Relaxed point defects in ScLi7MgN12Hf6 (C2)

Each is one defect in a periodic cell, named by the atoms that it adds and removes. Nearby atoms may have rearranged, and its site needn't be the most stable one. Unless it was free, the lattice is the bulk crystal's, which may come from another functional.

One N vacancy (Hf24Li28Mg4N47Sc4), relaxed in r2SCAN:
107
Lattice="5.5659 -9.6404 -0.0002 0 -19.2808 0 -14.8429 19.2808 -10.593" pbc="T T T"
Mg -9.278 -3.215 -10.59
Sc -9.275 9.64 -10.59
N -8.357 -8.105 -9.192
N -8.306 -4.784 -9.217
N -11.124 -3.269 -9.216
N -8.405 -1.587 -9.214
N -11.093 0.034 -9.217
N -8.343 1.553 -9.215
N -11.185 3.235 -9.217
N -8.306 4.855 -9.219
N -11.124 6.378 -9.216
N -8.41 8.076 -9.192
N -11.067 9.671 -9.195
N -11.184 12.87 -9.216
Hf -7.313 -9.652 -8.115
Hf -10.268 7.945 -8.109
Hf -10.25 11.347 -8.11
Hf -7.438 -6.444 -8.013
Hf -10.204 -4.802 -8.009
Hf -7.439 -3.221 -8.007
Hf -10.191 -1.618 -8.004
Hf -7.401 -0.006 -8.015
Hf -10.18 1.622 -8.01
Hf -7.449 3.228 -8.01
Hf -10.206 4.79 -8.014
Hf -7.428 6.449 -8.014
N -6.499 -11.235 -6.817
N -6.497 -8.046 -6.814
N -9.283 -6.44 -6.817
N -6.494 -4.825 -6.792
N -9.275 -3.213 -6.796
N -6.478 -1.607 -6.816
N -9.268 0 -6.791
N -6.479 1.61 -6.813
N -9.276 3.213 -6.805
N -6.494 4.826 -6.792
N -9.283 6.439 -6.814
Li -2.758 -17.647 -5.924
Li -2.778 -14.471 -5.919
Li -5.579 -12.853 -5.917
Li -2.777 -11.235 -5.914
Li -5.571 -9.634 -5.937
Li -2.769 -8.048 -5.92
Li -5.587 -6.434 -5.918
Li -2.78 -4.801 -5.923
Li -5.559 -3.213 -5.936
Li -2.769 -1.642 -5.92
Li -5.6 0.007 -5.926
Li -5.569 3.207 -5.934
Li -3.704 -6.423 -4.653
Li -6.498 -4.81 -4.651
Li -6.499 4.822 -4.652
Li -3.712 -12.862 -4.65
Li -3.725 -9.633 -4.649
Li -6.493 -8.058 -4.642
Li -3.723 -3.218 -4.644
Li -6.473 -1.608 -4.647
Li -3.717 0.005 -4.574
Li -6.485 1.604 -4.645
Li -3.713 3.21 -4.647
Li -6.483 8.053 -4.644
N -0.002 -19.281 -3.782
N -0.002 -16.069 -3.774
N -2.788 -14.461 -3.79
N -0.002 -12.854 -3.773
N -2.783 -11.248 -3.774
N 0 -9.639 -3.789
N -2.784 -8.031 -3.779
N -0.002 -6.427 -3.768
N -2.788 -4.82 -3.791
N -0.002 -3.21 -3.78
N -2.787 -1.604 -3.773
N -2.787 1.604 -3.778
Hf 0.94 -20.889 -2.565
Hf 0.927 -17.664 -2.564
Hf -1.844 -16.072 -2.57
Hf 0.919 -14.468 -2.567
Hf -1.855 -12.844 -2.569
Hf 0.938 -11.257 -2.558
Hf -1.861 -9.647 -2.568
Hf 0.924 -8.019 -2.559
Hf -1.844 -6.428 -2.572
Hf 0.921 -4.828 -2.569
Hf -1.855 -3.203 -2.569
Hf -1.858 -0.009 -2.552
N 1.852 -22.551 -1.356
N 1.812 -19.244 -1.357
N -0.934 -17.729 -1.356
N 1.91 -16.043 -1.357
N -0.974 -14.429 -1.359
N 1.851 -12.909 -1.359
N -0.876 -11.225 -1.358
N 1.808 -9.607 -1.35
N -0.933 -8.09 -1.359
N 1.91 -6.403 -1.361
N -0.976 -4.783 -1.36
N -0.871 -1.586 -1.357
Sc 2.777 -24.087 -0.006
Li 2.814 -20.913 -0.036
Mg 2.802 -17.652 -0.024
Li 0.003 -16.031 -0.034
Sc 2.773 -14.474 -0.006
Li 2.748 -11.262 -0.029
Sc 0.015 -9.644 -0.003
Mg 2.757 -8.027 -0.019
Li -0.002 -6.425 -0.002
Mg 0.008 -3.238 -0.023
